Relaxed structures from a DFT study of Ag on Rh's site at the 1/2⟨110⟩ edge dislocation in Rh (Fm-3m)

They can include metastable forms and reference structures, such as a clean host or a free molecule. Learned potentials proposed many of the starting structures, and made any amorphous part.

The defect in the dipole's cell (AgRh743), relaxed in PBEsol with the first 500 atoms held:
744
Lattice="41.6992 0 0 0.0692 26.1953 2.3156 0 0 9.2623" pbc="T T T"
Rh 16.78 1.034 0.742
Rh 36.153 1.019 0.745
Rh 14 1.176 0.719
Rh 38.925 1.153 0.724
Rh 0.006 1.285 0.7
Rh 11.214 1.309 0.691
Rh 2.791 1.379 0.671
Rh 5.601 1.407 0.656
Rh 8.422 1.389 0.664
Rh 30.493 7.317 0.715
Rh 33.156 7.396 0.716
Rh 35.806 7.503 0.72
Rh 38.43 7.634 0.739
Rh 25.084 0.738 0.801
Rh 27.861 0.737 0.801
Rh 22.314 0.795 0.788
Rh 30.628 0.792 0.788
Rh 19.55 0.901 0.766
Rh 33.389 0.894 0.767
Rh 14.578 7.658 0.751
Rh 12.017 7.824 0.811
Rh 41.007 7.792 0.788
Rh 1.848 7.905 0.868
Rh 4.384 7.889 0.949
Rh 9.481 7.899 0.9
Rh 6.939 7.875 0.963
Rh 7.033 3.547 1.344
Rh 12.718 3.399 1.441
Rh 1.308 3.503 1.411
Rh 9.903 3.521 1.391
Rh 4.162 3.551 1.354
Rh 23.738 2.932 1.529
Rh 26.478 2.904 1.532
Rh 29.216 2.93 1.529
Rh 20.998 3.008 1.517
Rh 31.953 3.004 1.519
Rh 18.252 3.119 1.499
Rh 34.696 3.109 1.502
Rh 37.447 3.234 1.481
Rh 15.493 3.253 1.474
Rh 40.213 3.371 1.452
Rh 31.776 9.541 1.483
Rh 34.407 9.638 1.492
Rh 37.022 9.764 1.509
Rh 13.395 9.936 1.548
Rh 39.62 9.91 1.537
Rh 34.248 16.243 1.51
Rh 36.844 16.389 1.54
Rh 0.509 10.043 1.577
Rh 3.093 10.103 1.615
Rh 5.663 10.103 1.632
Rh 8.229 10.099 1.623
Rh 10.809 10.058 1.59
Rh 39.457 16.518 1.558
Rh 0.388 16.619 1.567
Rh 10.941 16.633 1.568
Rh 3.026 16.684 1.574
Rh 5.665 16.708 1.577
Rh 8.304 16.691 1.575
Rh 5.607 5.671 1.94
Rh 2.731 5.662 2.002
Rh 8.459 5.662 1.965
Rh 11.401 5.601 2.108
Rh 16.992 5.339 2.244
Rh 35.967 5.327 2.25
Rh 14.24 5.472 2.208
Rh 38.702 5.452 2.223
Rh 41.498 5.583 2.156
Rh 7.062 25.436 2.25
Rh 22.426 5.138 2.272
Rh 25.132 5.09 2.277
Rh 27.836 5.09 2.277
Rh 30.541 5.136 2.273
Rh 19.714 5.225 2.262
Rh 33.25 5.219 2.264
Rh 33.052 11.78 2.257
Rh 35.662 11.901 2.276
Rh 38.263 12.043 2.299
Rh 12.157 12.201 2.336
Rh 40.862 12.181 2.328
Rh 35.438 18.519 2.309
Rh 38.056 18.652 2.33
Rh 1.667 18.846 2.336
Rh 40.704 18.763 2.335
Rh 4.334 18.893 2.336
Rh 7.002 18.897 2.336
Rh 9.669 18.858 2.336
Rh 34.92 25 2.33
Rh 37.693 25.135 2.309
Rh 15.367 25.154 2.306
Rh 12.598 25.284 2.283
Rh 40.458 25.262 2.287
Rh 1.52 25.368 2.266
Rh 4.286 25.429 2.251
Rh 9.834 25.385 2.261
Rh 1.765 12.274 2.36
Rh 4.365 12.309 2.383
Rh 6.959 12.308 2.386
Rh 9.555 12.281 2.368
Rh 29.353 24.784 2.384
Rh 32.139 24.871 2.355
Rh 15.391 1.105 3.046
Rh 37.538 1.086 3.05
Rh 12.607 1.247 3.021
Rh 40.314 1.221 3.028
Rh 1.398 1.339 3
Rh 4.191 1.401 2.976
Rh 7.014 1.404 2.972
Rh 9.82 1.358 2.991
Rh 29.16 7.291 3.031
Rh 31.826 7.352 3.031
Rh 34.484 7.447 3.033
Rh 15.878 7.583 3.05
Rh 37.122 7.566 3.042
Rh 34.305 14.039 3.05
Rh 26.473 0.73 3.118
Rh 20.932 0.843 3.093
Rh 23.698 0.76 3.112
Rh 29.246 0.758 3.112
Rh 32.009 0.839 3.093
Rh 18.166 0.966 3.069
Rh 34.77 0.955 3.071
Rh 13.291 7.742 3.093
Rh 39.725 7.71 3.074
Rh 0.58 7.864 3.14
Rh 36.904 14.182 3.078
Rh 39.507 14.319 3.099
Rh 0.423 14.427 3.116
Rh 10.9 14.44 3.12
Rh 3.044 14.491 3.131
Rh 5.663 14.512 3.139
Rh 8.281 14.496 3.134
Rh 36.52 20.767 3.131
Rh 39.245 20.887 3.111
Rh 0.26 20.987 3.099
Rh 11.084 21.003 3.098
Rh 2.967 21.057 3.092
Rh 5.671 21.086 3.089
Rh 8.376 21.067 3.091
Rh 3.115 7.908 3.229
Rh 10.748 7.88 3.169
Rh 33.753 20.635 3.176
Rh 5.66 7.875 3.282
Rh 8.213 7.888 3.255
Rh 2.727 3.541 3.696
Rh 5.598 3.55 3.658
Rh 8.47 3.543 3.677
Rh 11.318 3.47 3.736
Rh 25.108 2.911 3.847
Rh 27.847 2.91 3.847
Rh 22.369 2.965 3.84
Rh 30.584 2.962 3.841
Rh 19.627 3.06 3.824
Rh 33.324 3.054 3.827
Rh 16.875 3.184 3.803
Rh 36.07 3.17 3.808
Rh 14.108 3.325 3.774
Rh 38.828 3.302 3.783
Rh 41.604 3.441 3.75
Rh 33.093 9.586 3.803
Rh 35.717 9.698 3.815
Rh 38.323 9.835 3.837
Rh 35.545 16.317 3.842
Rh 1.567 23.199 3.843
Rh 9.782 23.215 3.841
Rh 4.304 23.256 3.836
Rh 7.043 23.263 3.835
Rh 12.102 10.006 3.884
Rh 40.914 9.983 3.872
Rh 1.802 10.084 3.913
Rh 4.38 10.106 3.942
Rh 6.945 10.101 3.946
Rh 9.517 10.087 3.924
Rh 38.149 16.457 3.866
Rh 40.77 16.573 3.879
Rh 1.706 16.656 3.886
Rh 4.346 16.701 3.892
Rh 6.985 16.704 3.892
Rh 9.623 16.667 3.887
Rh 32.239 22.713 3.938
Rh 35.018 22.852 3.903
Rh 37.778 22.985 3.877
Rh 12.524 23.124 3.856
Rh 40.526 23.104 3.858
Rh 9.921 5.642 4.338
Rh 4.181 5.672 4.271
Rh 7.027 5.668 4.258
Rh 1.252 5.631 4.398
Rh 15.623 5.404 4.545
Rh 12.839 5.542 4.488
Rh 40.089 5.519 4.515
Rh 23.779 5.109 4.591
Rh 26.484 5.084 4.593
Rh 29.188 5.107 4.591
Rh 21.071 5.178 4.583
Rh 31.895 5.173 4.585
Rh 18.355 5.279 4.57
Rh 34.607 5.27 4.573
Rh 37.33 5.388 4.554
Rh 34.359 11.836 4.581
Rh 36.964 11.971 4.602
Rh 39.562 12.115 4.629
Rh 34.145 18.441 4.602
Rh 36.742 18.589 4.638
Rh 39.378 18.711 4.65
Rh 16.755 25.083 4.633
Rh 36.308 25.068 4.635
Rh 13.981 25.221 4.61
Rh 39.076 25.2 4.614
Rh 0.14 25.319 4.592
Rh 11.216 25.34 4.587
Rh 2.901 25.405 4.573
Rh 5.673 25.44 4.565
Rh 8.449 25.417 4.569
Rh 0.464 12.235 4.659
Rh 10.856 12.248 4.668
Rh 3.066 12.298 4.689
Rh 5.662 12.311 4.703
Rh 8.256 12.3 4.695
Rh 0.334 18.808 4.651
Rh 11.001 18.823 4.651
Rh 3 18.874 4.652
Rh 5.669 18.9 4.652
Rh 8.336 18.883 4.652
Rh 30.748 24.82 4.686
Rh 33.53 24.933 4.658
Rh 0.006 1.285 5.331
Rh 11.214 1.309 5.322
Rh 2.791 1.379 5.302
Rh 5.601 1.407 5.287
Rh 8.422 1.389 5.295
Rh 30.493 7.317 5.347
Rh 33.156 7.396 5.347
Rh 25.084 0.738 5.432
Rh 27.861 0.737 5.432
Rh 22.314 0.795 5.419
Rh 30.628 0.792 5.419
Rh 19.55 0.901 5.397
Rh 33.389 0.894 5.398
Rh 16.78 1.034 5.373
Rh 36.153 1.019 5.376
Rh 14 1.176 5.35
Rh 38.925 1.153 5.355
Rh 35.806 7.503 5.351
Rh 38.43 7.634 5.37
Rh 14.578 7.658 5.382
Rh 12.017 7.824 5.443
Rh 41.007 7.792 5.419
Rh 35.604 14.11 5.38
Rh 38.204 14.253 5.405
Rh 40.813 14.378 5.423
Rh 1.733 14.465 5.44
Rh 9.59 14.474 5.443
Rh 37.885 20.829 5.435
Rh 40.603 20.94 5.42
Rh 1.614 21.026 5.41
Rh 9.729 21.04 5.409
Rh 12.44 20.958 5.419
Rh 4.32 21.077 5.406
Rh 7.023 21.083 5.405
Rh 1.848 7.905 5.5
Rh 9.481 7.899 5.531
Rh 4.354 14.506 5.452
Rh 6.972 14.509 5.454
Rh 35.145 20.702 5.464
Rh 4.384 7.889 5.58
Rh 6.939 7.875 5.594
Rh 1.308 3.503 6.042
Rh 7.033 3.547 5.975
Rh 9.903 3.521 6.022
Rh 4.162 3.551 5.985
Rh 20.998 3.008 6.148
Rh 18.252 3.119 6.13
Rh 34.696 3.109 6.133
Rh 37.447 3.234 6.112
Rh 15.493 3.252 6.105
Rh 12.718 3.399 6.072
Rh 40.213 3.371 6.083
Rh 31.776 9.541 6.114
Rh 34.407 9.638 6.123
Rh 37.022 9.764 6.14
Rh 34.248 16.243 6.141
Rh 5.673 23.266 6.15
Rh 23.738 2.932 6.16
Rh 26.478 2.904 6.163
Rh 29.216 2.93 6.161
Rh 31.953 3.004 6.15
Rh 13.395 9.936 6.179
Rh 39.62 9.91 6.169
Rh 0.509 10.043 6.208
Rh 3.093 10.103 6.246
Rh 10.809 10.058 6.221
Rh 36.844 16.389 6.171
Rh 39.457 16.518 6.189
Rh 0.388 16.619 6.198
Rh 10.941 16.633 6.199
Rh 3.026 16.684 6.205
Rh 5.665 16.708 6.208
Rh 8.304 16.691 6.206
Rh 33.633 22.782 6.235
Rh 36.4 22.92 6.205
Rh 39.153 23.047 6.183
Rh 13.897 23.066 6.181
Rh 0.198 23.155 6.166
Rh 2.935 23.233 6.154
Rh 8.413 23.245 6.153
Rh 11.152 23.174 6.163
Rh 5.663 10.103 6.263
Rh 8.229 10.099 6.254
Rh 2.731 5.662 6.633
Rh 5.607 5.671 6.571
Rh 8.459 5.662 6.597
Rh 11.401 5.601 6.739
Rh 14.24 5.472 6.839
Rh 41.498 5.583 6.787
Rh 22.426 5.138 6.903
Rh 25.132 5.09 6.908
Rh 27.836 5.09 6.908
Rh 30.541 5.136 6.904
Rh 19.714 5.225 6.893
Rh 33.25 5.219 6.895
Rh 16.992 5.339 6.875
Rh 35.967 5.327 6.881
Rh 38.702 5.452 6.854
Rh 33.052 11.78 6.888
Rh 35.662 11.901 6.907
Rh 38.263 12.043 6.93
Rh 35.438 18.519 6.94
Rh 37.693 25.135 6.94
Rh 15.367 25.154 6.937
Rh 12.598 25.284 6.914
Rh 40.458 25.262 6.919
Rh 1.52 25.368 6.897
Rh 4.286 25.429 6.883
Rh 7.062 25.436 6.881
Rh 9.834 25.385 6.892
Rh 12.157 12.201 6.967
Rh 40.862 12.181 6.959
Rh 1.765 12.274 6.991
Rh 4.365 12.309 7.014
Rh 6.959 12.308 7.017
Rh 9.555 12.281 6.999
Rh 38.056 18.652 6.961
Rh 1.667 18.846 6.967
Rh 40.704 18.763 6.967
Rh 4.334 18.893 6.967
Rh 7.002 18.897 6.967
Rh 9.669 18.858 6.967
Rh 29.353 24.784 7.015
Rh 32.139 24.871 6.986
Rh 34.92 25 6.961
Rh 1.398 1.339 7.631
Rh 4.191 1.401 7.607
Rh 7.014 1.404 7.603
Rh 9.82 1.358 7.622
Rh 26.473 0.73 7.749
Rh 20.932 0.843 7.724
Rh 23.698 0.76 7.743
Rh 29.246 0.758 7.742
Rh 32.009 0.839 7.724
Rh 18.166 0.966 7.7
Rh 34.77 0.955 7.702
Rh 15.391 1.105 7.677
Rh 37.538 1.086 7.681
Rh 12.607 1.247 7.652
Rh 40.314 1.221 7.659
Rh 29.16 7.291 7.662
Rh 31.826 7.352 7.662
Rh 34.484 7.447 7.663
Rh 15.878 7.583 7.681
Rh 37.122 7.566 7.673
Rh 13.291 7.742 7.723
Rh 39.725 7.71 7.705
Rh 34.305 14.039 7.682
Rh 36.904 14.182 7.709
Rh 39.507 14.319 7.73
Rh 0.423 14.427 7.747
Rh 39.245 20.887 7.742
Rh 0.26 20.987 7.73
Rh 11.084 21.003 7.729
Rh 2.967 21.057 7.723
Rh 5.671 21.086 7.721
Rh 8.376 21.067 7.722
Rh 0.58 7.864 7.771
Rh 10.748 7.88 7.8
Rh 10.9 14.44 7.751
Rh 3.044 14.491 7.762
Rh 5.663 14.512 7.77
Rh 8.281 14.496 7.765
Rh 33.753 20.635 7.808
Rh 36.52 20.767 7.763
Rh 3.115 7.909 7.86
Rh 5.66 7.875 7.913
Rh 8.213 7.888 7.885
Rh 2.727 3.541 8.327
Rh 5.598 3.55 8.288
Rh 8.47 3.543 8.308
Rh 16.874 3.183 8.434
Rh 36.07 3.17 8.439
Rh 14.108 3.325 8.405
Rh 38.828 3.302 8.414
Rh 41.604 3.441 8.381
Rh 11.318 3.469 8.366
Rh 33.093 9.586 8.434
Rh 35.717 9.698 8.446
Rh 25.108 2.911 8.478
Rh 27.847 2.91 8.478
Rh 22.369 2.965 8.471
Rh 30.584 2.962 8.472
Rh 19.627 3.06 8.455
Rh 33.324 3.054 8.457
Rh 38.323 9.835 8.468
Rh 12.102 10.006 8.515
Rh 40.914 9.983 8.503
Rh 1.802 10.084 8.544
Rh 35.545 16.317 8.473
Rh 38.149 16.457 8.497
Rh 40.77 16.573 8.51
Rh 1.706 16.656 8.517
Rh 4.346 16.701 8.523
Rh 6.985 16.704 8.523
Rh 9.623 16.667 8.518
Rh 35.018 22.852 8.534
Rh 37.778 22.985 8.508
Rh 12.524 23.124 8.487
Rh 40.526 23.104 8.489
Rh 1.567 23.199 8.474
Rh 9.782 23.215 8.472
Rh 4.304 23.256 8.467
Rh 7.043 23.263 8.466
Rh 4.38 10.106 8.573
Rh 6.945 10.101 8.577
Rh 9.517 10.087 8.555
Rh 32.239 22.713 8.569
Rh 4.181 5.672 8.902
Rh 7.027 5.668 8.889
Rh 1.251 5.631 9.029
Rh 9.921 5.642 8.969
Rh 12.839 5.542 9.119
Rh 40.089 5.519 9.145
Rh 23.779 5.109 9.221
Rh 26.484 5.084 9.224
Rh 29.188 5.107 9.222
Rh 21.071 5.178 9.214
Rh 31.895 5.173 9.216
Rh 18.355 5.279 9.201
Rh 34.607 5.27 9.204
Rh 15.623 5.404 9.176
Rh 37.33 5.388 9.185
Rh 34.359 11.836 9.212
Rh 36.964 11.971 9.233
Rh 34.145 18.441 9.233
Rh 13.981 25.221 9.241
Rh 39.076 25.2 9.245
Rh 0.14 25.319 9.223
Rh 11.216 25.34 9.218
Rh 2.901 25.405 9.204
Rh 5.673 25.44 9.196
Rh 8.449 25.417 9.2
Rh 39.562 12.115 9.259
Rh 0.464 12.235 9.29
Rh 10.856 12.248 9.299
Rh 3.066 12.298 9.32
Rh 5.662 12.311 9.334
Rh 8.256 12.3 9.326
Rh 36.742 18.589 9.269
Rh 39.378 18.711 9.28
Rh 0.334 18.808 9.282
Rh 11.001 18.823 9.282
Rh 3 18.874 9.282
Rh 5.669 18.9 9.283
Rh 8.336 18.883 9.282
Rh 30.748 24.82 9.317
Rh 33.53 24.933 9.288
Rh 16.755 25.083 9.264
Rh 36.308 25.068 9.266
Rh 35.604 14.11 10.011
Rh 38.204 14.253 10.035
Rh 1.614 21.026 10.041
Rh 9.729 21.04 10.04
Rh 12.44 20.958 10.05
Rh 4.32 21.078 10.036
Rh 7.023 21.083 10.036
Rh 40.813 14.378 10.054
Rh 1.733 14.465 10.071
Rh 4.354 14.506 10.083
Rh 6.972 14.509 10.085
Rh 9.59 14.474 10.074
Rh 35.145 20.702 10.095
Rh 37.885 20.829 10.066
Rh 40.603 20.94 10.051
Rh 36.4 22.92 10.836
Rh 39.153 23.047 10.813
Rh 13.897 23.066 10.812
Rh 0.198 23.155 10.796
Rh 2.935 23.233 10.785
Rh 8.413 23.245 10.784
Rh 11.152 23.174 10.794
Rh 5.673 23.266 10.781
Rh 33.633 22.782 10.866
Rh 22.492 7.318 0.716
Rh 25.158 7.275 0.715
Rh 27.826 7.275 0.715
Rh 19.831 7.401 0.718
Rh 17.188 7.516 0.725
Rh 26.508 16.073 1.421
Rh 29.08 16.067 1.434
Rh 21.223 9.542 1.485
Rh 23.861 9.479 1.478
Rh 26.499 9.463 1.474
Rh 29.138 9.481 1.477
Rh 18.596 9.648 1.496
Rh 15.987 9.782 1.516
Rh 21.347 16.121 1.497
Rh 23.949 16.072 1.46
Rh 31.661 16.115 1.468
Rh 18.77 16.252 1.511
Rh 16.176 16.405 1.54
Rh 13.567 16.535 1.556
Rh 22.694 18.273 2.149
Rh 25.235 18.298 2.083
Rh 27.791 18.289 2.093
Rh 22.576 11.694 2.246
Rh 25.195 11.664 2.229
Rh 27.813 11.662 2.229
Rh 30.433 11.698 2.241
Rh 30.329 18.263 2.171
Rh 20.152 18.369 2.239
Rh 19.957 11.787 2.259
Rh 17.35 11.914 2.278
Rh 14.753 12.064 2.304
Rh 32.867 18.359 2.255
Rh 17.587 18.531 2.304
Rh 14.973 18.67 2.327
Rh 12.329 18.78 2.334
Rh 18.144 25.014 2.33
Rh 23.721 24.79 2.384
Rh 26.544 24.768 2.398
Rh 20.932 24.876 2.357
Rh 23.824 7.292 3.031
Rh 26.492 7.269 3.031
Rh 21.161 7.356 3.032
Rh 18.507 7.455 3.036
Rh 21.31 13.929 3.023
Rh 23.912 13.871 2.995
Rh 26.507 13.86 2.977
Rh 29.102 13.869 2.99
Rh 31.705 13.924 3.019
Rh 18.71 14.046 3.048
Rh 16.115 14.198 3.078
Rh 13.513 14.337 3.101
Rh 16.527 20.784 3.133
Rh 13.798 20.906 3.11
Rh 19.303 20.647 3.188
Rh 22.21 20.537 3.329
Rh 30.873 20.531 3.306
Rh 25.122 20.508 3.419
Rh 27.957 20.499 3.417
Rh 25.23 16.072 3.736
Rh 27.796 16.066 3.737
Rh 22.541 9.512 3.794
Rh 25.18 9.466 3.79
Rh 27.819 9.466 3.791
Rh 30.458 9.506 3.795
Rh 19.908 9.592 3.805
Rh 17.289 9.711 3.82
Rh 14.689 9.858 3.846
Rh 22.651 16.09 3.761
Rh 30.369 16.08 3.764
Rh 20.06 16.178 3.801
Rh 32.955 16.172 3.805
Rh 17.473 16.33 3.84
Rh 14.875 16.474 3.864
Rh 12.256 16.589 3.878
Rh 20.827 22.716 3.942
Rh 18.039 22.864 3.904
Rh 15.275 23.004 3.876
Rh 23.67 22.634 3.998
Rh 26.543 22.625 4.027
Rh 29.41 22.626 3.994
Rh 23.96 18.292 4.427
Rh 26.514 18.299 4.395
Rh 29.062 18.266 4.443
Rh 26.505 11.658 4.542
Rh 29.123 11.675 4.55
Rh 21.419 18.301 4.508
Rh 31.596 18.294 4.531
Rh 21.266 11.737 4.567
Rh 23.886 11.677 4.552
Rh 31.743 11.733 4.564
Rh 18.651 11.846 4.582
Rh 16.05 11.987 4.606
Rh 13.455 12.137 4.635
Rh 18.876 18.449 4.595
Rh 16.286 18.605 4.634
Rh 13.654 18.729 4.647
Rh 22.326 24.824 4.688
Rh 25.129 24.771 4.708
Rh 27.954 24.769 4.708
Rh 19.539 24.94 4.657
Rh 22.492 7.318 5.347
Rh 25.159 7.275 5.346
Rh 27.826 7.274 5.346
Rh 19.831 7.402 5.348
Rh 22.612 13.899 5.326
Rh 25.212 13.864 5.298
Rh 27.805 13.861 5.297
Rh 30.404 13.889 5.318
Rh 33.006 13.975 5.35
Rh 17.188 7.515 5.356
Rh 20.008 13.981 5.351
Rh 17.412 14.122 5.381
Rh 14.815 14.271 5.406
Rh 12.208 14.394 5.426
Rh 15.16 20.848 5.435
Rh 32.338 20.574 5.541
Rh 17.906 20.715 5.468
Rh 20.739 20.579 5.562
Rh 23.684 20.525 5.704
Rh 26.538 20.502 5.741
Rh 29.4 20.505 5.694
Rh 23.952 16.084 6.031
Rh 26.511 16.07 6.044
Rh 21.224 9.541 6.115
Rh 23.86 9.479 6.107
Rh 26.498 9.465 6.106
Rh 29.138 9.481 6.108
Rh 18.598 9.652 6.128
Rh 15.987 9.781 6.147
Rh 21.351 16.129 6.065
Rh 29.081 16.066 6.061
Rh 31.662 16.115 6.1
Rh 18.772 16.249 6.134
Rh 16.177 16.405 6.167
Rh 13.567 16.535 6.188
Rh 19.429 22.787 6.236
Rh 16.655 22.935 6.205
Rh 25.108 22.628 6.335
Rh 27.977 22.621 6.332
Rh 22.237 22.663 6.284
Rh 30.834 22.656 6.278
Rh 25.233 18.29 6.725
Rh 27.791 18.287 6.725
Rh 22.693 18.32 6.758
Rh 30.329 18.262 6.801
Rh 22.575 11.694 6.872
Rh 25.197 11.658 6.859
Rh 27.814 11.663 6.861
Rh 30.433 11.698 6.872
Rh 19.955 11.781 6.888
Rh 17.349 11.914 6.909
Rh 14.753 12.064 6.935
Rh 20.156 18.352 6.881
Rh 32.867 18.36 6.886
Rh 17.588 18.531 6.933
Rh 14.974 18.67 6.957
Rh 12.329 18.78 6.965
Rh 23.724 24.789 7.016
Rh 26.542 24.766 7.026
Rh 20.931 24.876 6.987
Rh 18.146 25.011 6.96
Rh 23.924 13.841 7.612
Rh 21.298 13.894 7.641
Rh 26.508 13.863 7.61
Rh 29.104 13.868 7.621
Rh 23.825 7.291 7.662
Rh 26.493 7.269 7.661
Rh 21.16 7.355 7.663
Rh 18.506 7.455 7.666
Rh 31.705 13.925 7.65
Rh 18.71 14.049 7.681
Rh 16.114 14.198 7.709
Rh 13.513 14.338 7.732
Rh 13.799 20.906 7.742
Rh 19.303 20.641 7.815
Rh 16.527 20.783 7.764
Rh 30.873 20.53 7.936
Rh 22.228 20.546 7.97
Rh 25.128 20.515 8.045
Rh 27.959 20.5 8.047
Rh 22.541 9.506 8.427
Rh 25.18 9.465 8.422
Rh 27.819 9.467 8.422
Rh 30.458 9.506 8.427
Rh 19.907 9.588 8.437
Ag 22.647 16.083 8.392
Rh 25.253 16.078 8.366
Rh 27.797 16.067 8.368
Rh 30.364 16.08 8.395
Rh 20.035 16.184 8.439
Rh 32.956 16.172 8.437
Rh 17.289 9.711 8.451
Rh 14.689 9.858 8.477
Rh 17.471 16.33 8.47
Rh 14.879 16.473 8.495
Rh 12.254 16.589 8.509
Rh 18.039 22.863 8.534
Rh 15.275 23.004 8.507
Rh 23.676 22.64 8.634
Rh 29.41 22.626 8.625
Rh 20.824 22.718 8.57
Rh 26.546 22.627 8.657
Rh 26.514 18.299 9.028
Rh 23.957 18.342 9.052
Rh 29.063 18.267 9.074
Rh 21.265 11.73 9.197
Rh 23.886 11.671 9.182
Rh 26.503 11.659 9.175
Rh 29.122 11.675 9.181
Rh 31.743 11.733 9.196
Rh 18.652 11.846 9.215
Rh 16.051 11.988 9.237
Rh 21.419 18.338 9.161
Rh 31.596 18.293 9.162
Rh 18.871 18.446 9.225
Rh 13.455 12.137 9.266
Rh 16.283 18.605 9.266
Rh 13.654 18.728 9.278
Rh 22.325 24.824 9.319
Rh 25.131 24.773 9.341
Rh 27.954 24.77 9.339
Rh 19.539 24.94 9.289
Rh 25.204 13.872 9.923
Rh 27.802 13.862 9.928
Rh 22.61 13.856 9.975
Rh 30.402 13.889 9.95
Rh 20.015 13.986 9.976
Rh 33.005 13.975 9.981
Rh 17.413 14.122 10.012
Rh 14.815 14.271 10.038
Rh 12.208 14.395 10.057
Rh 17.907 20.716 10.101
Rh 15.16 20.848 10.067
Rh 20.724 20.591 10.188
Rh 32.337 20.574 10.172
Rh 29.399 20.505 10.326
Rh 23.689 20.531 10.352
Rh 26.537 20.504 10.372
Rh 16.655 22.936 10.836
Rh 22.236 22.66 10.915
Rh 30.834 22.656 10.91
Rh 19.43 22.79 10.869
Rh 25.115 22.633 10.969
Rh 27.976 22.622 10.964
